Relaxed structures: Fm-3m AgCl(100) on P-3m1 SrMg2Sb2(0001)

6 cells of AgCl(100) on 5 of SrMg2Sb2(0001), with [01-1] along [1-100]; the film is strained by +4.9% and +1.0% in the plane and −2.6% along its normal. The learned potential PET-MAD placed the film on the substrate, for up to three pairs of terminations. DFT then relaxed up to 6 Å on each side of the interface, with the rest of the substrate held and the rest of the film rigid, and the same atoms of each slab alone.

The interface (48 Ag, 48 Cl, 30 Mg, 30 Sb and 15 Sr atoms), relaxed in r2SCAN+rVV10:
171
Lattice="0 8.1642 0 -11.784 -4.0821 0 0 0 56" pbc="T T F"
Mg -9.431 -2.717 6.97
Mg -7.074 1.365 6.97
Mg -2.361 1.365 6.97
Mg -4.717 5.447 6.97
Mg -0.004 5.447 6.97
Sb -7.072 -1.358 7.525
Sb -9.429 2.724 7.525
Sb -4.715 2.724 7.525
Sb -0.002 2.724 7.525
Sb -2.359 6.806 7.525
Sr -11.782 -4.08 9.632
Sr -9.425 0.002 9.632
Sr -4.711 0.002 9.632
Sr -7.068 4.084 9.632
Sr -2.354 4.084 9.632
Sb -9.427 -2.721 11.623
Sb -7.07 1.361 11.623
Sb -2.357 1.361 11.623
Sb -4.714 5.443 11.623
Sb 0 5.443 11.623
Mg -7.07 -1.361 12.519
Mg -9.427 2.721 12.519
Mg -4.714 2.721 12.519
Mg 0 2.721 12.519
Mg -2.357 6.804 12.519
Mg -9.427 -2.721 14.523
Mg -7.07 1.361 14.523
Mg -2.357 1.361 14.523
Mg -4.714 5.443 14.523
Mg 0 5.443 14.523
Sb -7.07 -1.361 15.42
Sb -9.427 2.721 15.42
Sb -4.714 2.721 15.42
Sb 0 2.721 15.42
Sb -2.357 6.804 15.42
Sr -9.427 0 17.433
Sr -4.714 0 17.433
Sr 0 0 17.433
Sr -7.07 4.082 17.433
Sr -2.357 4.082 17.433
Sb -9.427 -2.721 19.447
Sb -7.07 1.361 19.447
Sb -2.357 1.361 19.447
Sb -4.714 5.443 19.447
Sb 0 5.443 19.447
Mg -7.07 -1.361 20.344
Mg -9.427 2.721 20.344
Mg -4.714 2.721 20.344
Mg 0 2.721 20.344
Mg -2.357 6.804 20.344
Mg -9.427 -2.721 22.347
Mg -7.07 1.361 22.347
Mg -2.357 1.361 22.347
Mg -4.714 5.443 22.347
Mg 0 5.443 22.347
Sb -7.07 -1.361 23.244
Sb -9.427 2.721 23.244
Sb -4.714 2.721 23.244
Sb 0 2.721 23.244
Sb -2.357 6.804 23.244
Sr -9.434 -0.002 25.207
Sr -4.713 -0.041 25.246
Sr -11.777 4.07 25.207
Sr -7.066 4.116 25.269
Sr -2.362 4.128 25.279
Sb -7.03 1.369 27.103
Sb -2.396 1.37 27.086
Sb -9.546 -2.711 27.187
Sb -11.638 1.386 27.264
Sb -4.705 5.512 27.653
Mg -0.139 2.774 28.044
Mg -4.715 2.701 28.085
Mg -9.254 2.786 28.109
Mg -7.343 -1.238 28.175
Mg -2.064 6.948 28.24
Ag -10.431 -3.013 29.845
Ag -6.713 1.124 29.833
Ag -2.763 1.176 29.806
Ag -10.893 1.141 29.952
Ag -6.251 5.221 30.139
Ag -3.334 5.288 30.164
Cl -8.431 -0.939 30.39
Cl -0.708 3.011 30.4
Cl -8.481 3.258 30.383
Cl -0.869 7.446 30.391
Cl -4.72 2.912 30.566
Cl -4.705 -0.463 30.666
Cl -10.633 1.179 32.724
Cl -2.72 5.234 32.791
Cl -10.522 -2.922 32.927
Cl -6.593 5.231 32.912
Ag -8.621 -0.869 33.024
Ag -8.675 3.24 33.033
Ag -0.706 3.252 33.044
Ag -0.801 7.314 33.028
Ag -4.709 -0.713 33.149
Cl -6.818 1.235 33.056
Cl -2.606 1.262 33.069
Ag -4.694 3.172 33.129
Ag -10.568 -2.923 35.674
Cl -8.604 -0.882 35.674
Cl -4.676 -0.882 35.674
Ag -10.568 1.159 35.674
Ag -6.64 1.159 35.674
Ag -2.712 1.159 35.674
Cl -8.604 3.2 35.674
Cl -4.676 3.2 35.674
Cl -0.748 3.2 35.674
Ag -6.64 5.241 35.674
Ag -2.712 5.241 35.674
Cl -0.748 7.282 35.674
Cl -10.568 -2.923 38.353
Ag -8.604 -0.882 38.353
Ag -4.676 -0.882 38.353
Cl -10.568 1.159 38.353
Cl -6.64 1.159 38.353
Cl -2.712 1.159 38.353
Ag -8.604 3.2 38.353
Ag -4.676 3.2 38.353
Ag -0.748 3.2 38.353
Cl -6.64 5.241 38.353
Cl -2.712 5.241 38.353
Ag -0.748 7.282 38.353
Ag -10.568 -2.923 41.032
Cl -8.604 -0.882 41.032
Cl -4.676 -0.882 41.032
Ag -10.568 1.159 41.032
Ag -6.64 1.159 41.032
Ag -2.712 1.159 41.032
Cl -8.604 3.2 41.032
Cl -4.676 3.2 41.032
Cl -0.748 3.2 41.032
Ag -6.64 5.241 41.032
Ag -2.712 5.241 41.032
Cl -0.748 7.282 41.032
Cl -10.568 -2.923 43.711
Ag -8.604 -0.882 43.711
Ag -4.676 -0.882 43.711
Cl -10.568 1.159 43.711
Cl -6.64 1.159 43.711
Cl -2.712 1.159 43.711
Ag -8.604 3.2 43.711
Ag -4.676 3.2 43.711
Ag -0.748 3.2 43.711
Cl -6.64 5.241 43.711
Cl -2.712 5.241 43.711
Ag -0.748 7.282 43.711
Cl -8.59 -0.87 46.356
Cl -4.662 -0.87 46.356
Cl -8.59 3.212 46.356
Cl -4.662 3.212 46.356
Cl -0.734 3.212 46.356
Cl -0.734 7.294 46.356
Ag -10.551 -2.914 46.474
Ag -10.551 1.168 46.474
Ag -6.623 1.168 46.474
Ag -2.695 1.168 46.474
Ag -6.623 5.25 46.474
Ag -2.695 5.25 46.474
Ag -8.586 -0.86 49.002
Ag -4.658 -0.86 49.002
Ag -8.586 3.222 49.002
Ag -4.658 3.222 49.002
Ag -0.73 3.222 49.002
Ag -0.73 7.304 49.002
Cl -10.556 -2.899 49.189
Cl -10.556 1.184 49.189
Cl -6.628 1.183 49.189
Cl -2.7 1.184 49.189
Cl -6.628 5.266 49.189
Cl -2.7 5.266 49.189

The strained slab of Fm-3m AgCl(100) alone (48 Ag and 48 Cl atoms), relaxed in r2SCAN+rVV10:
96
Lattice="0 8.1642 0 -11.784 -4.0821 0 0 0 33.6" pbc="T T F"
Cl -4.984 1.984 7.324
Cl -0.884 3.389 7.301
Cl -4.978 6.016 7.294
Cl -0.939 7.448 7.318
Cl -8.664 -2.364 7.378
Cl -8.633 1.672 7.36
Ag -6.97 -0.355 7.681
Ag -7.055 3.745 7.673
Ag -11.194 -2.731 7.804
Ag -3.449 -0.169 7.817
Ag -11.156 1.396 7.803
Ag -3.371 3.908 7.796
Ag -8.611 -1.645 10.02
Ag -8.611 2.426 10.012
Ag -4.778 -1.513 10.082
Ag -4.741 2.588 10.084
Ag -0.801 2.661 10.052
Ag -0.791 6.734 10.061
Cl -10.526 0.256 10.189
Cl -6.605 0.466 10.213
Cl -2.684 0.817 10.164
Cl -10.511 4.33 10.185
Cl -6.605 4.535 10.206
Cl -2.696 4.908 10.167
Ag -10.57 -3.587 12.825
Cl -8.606 -1.546 12.825
Cl -4.678 -1.546 12.825
Ag -10.57 0.495 12.825
Ag -6.642 0.495 12.825
Ag -2.714 0.495 12.825
Cl -8.606 2.536 12.825
Cl -4.678 2.536 12.825
Cl -0.75 2.536 12.825
Ag -6.642 4.577 12.825
Ag -2.714 4.577 12.825
Cl -0.75 6.618 12.825
Cl -10.57 -3.587 15.504
Ag -8.606 -1.546 15.504
Ag -4.678 -1.546 15.504
Cl -10.57 0.495 15.504
Cl -6.642 0.495 15.504
Cl -2.714 0.495 15.504
Ag -8.606 2.536 15.504
Ag -4.678 2.536 15.504
Ag -0.75 2.536 15.504
Cl -6.642 4.577 15.504
Cl -2.714 4.577 15.504
Ag -0.75 6.618 15.504
Ag -10.57 -3.587 18.183
Cl -8.606 -1.546 18.183
Cl -4.678 -1.546 18.183
Ag -10.57 0.495 18.183
Ag -6.642 0.495 18.183
Ag -2.714 0.495 18.183
Cl -8.606 2.536 18.183
Cl -4.678 2.536 18.183
Cl -0.75 2.536 18.183
Ag -6.642 4.577 18.183
Ag -2.714 4.577 18.183
Cl -0.75 6.618 18.183
Cl -10.57 -3.587 20.862
Ag -8.606 -1.546 20.862
Ag -4.678 -1.546 20.862
Cl -10.57 0.495 20.862
Cl -6.642 0.495 20.862
Cl -2.714 0.495 20.862
Ag -8.606 2.536 20.862
Ag -4.678 2.536 20.862
Ag -0.75 2.536 20.862
Cl -6.642 4.577 20.862
Cl -2.714 4.577 20.862
Ag -0.75 6.618 20.862
Cl -8.592 -1.534 23.507
Cl -4.664 -1.534 23.507
Cl -8.592 2.548 23.507
Cl -4.664 2.548 23.507
Cl -0.736 2.548 23.507
Cl -0.736 6.63 23.507
Ag -10.553 -3.579 23.625
Ag -10.553 0.503 23.625
Ag -6.625 0.503 23.625
Ag -2.697 0.503 23.625
Ag -6.625 4.585 23.625
Ag -2.697 4.585 23.625
Ag -8.588 -1.525 26.153
Ag -4.66 -1.525 26.153
Ag -8.588 2.557 26.153
Ag -4.66 2.557 26.153
Ag -0.732 2.557 26.153
Ag -0.732 6.639 26.153
Cl -10.557 -3.563 26.34
Cl -10.557 0.519 26.34
Cl -6.63 0.519 26.34
Cl -2.702 0.519 26.34
Cl -6.63 4.601 26.34
Cl -2.702 4.601 26.34
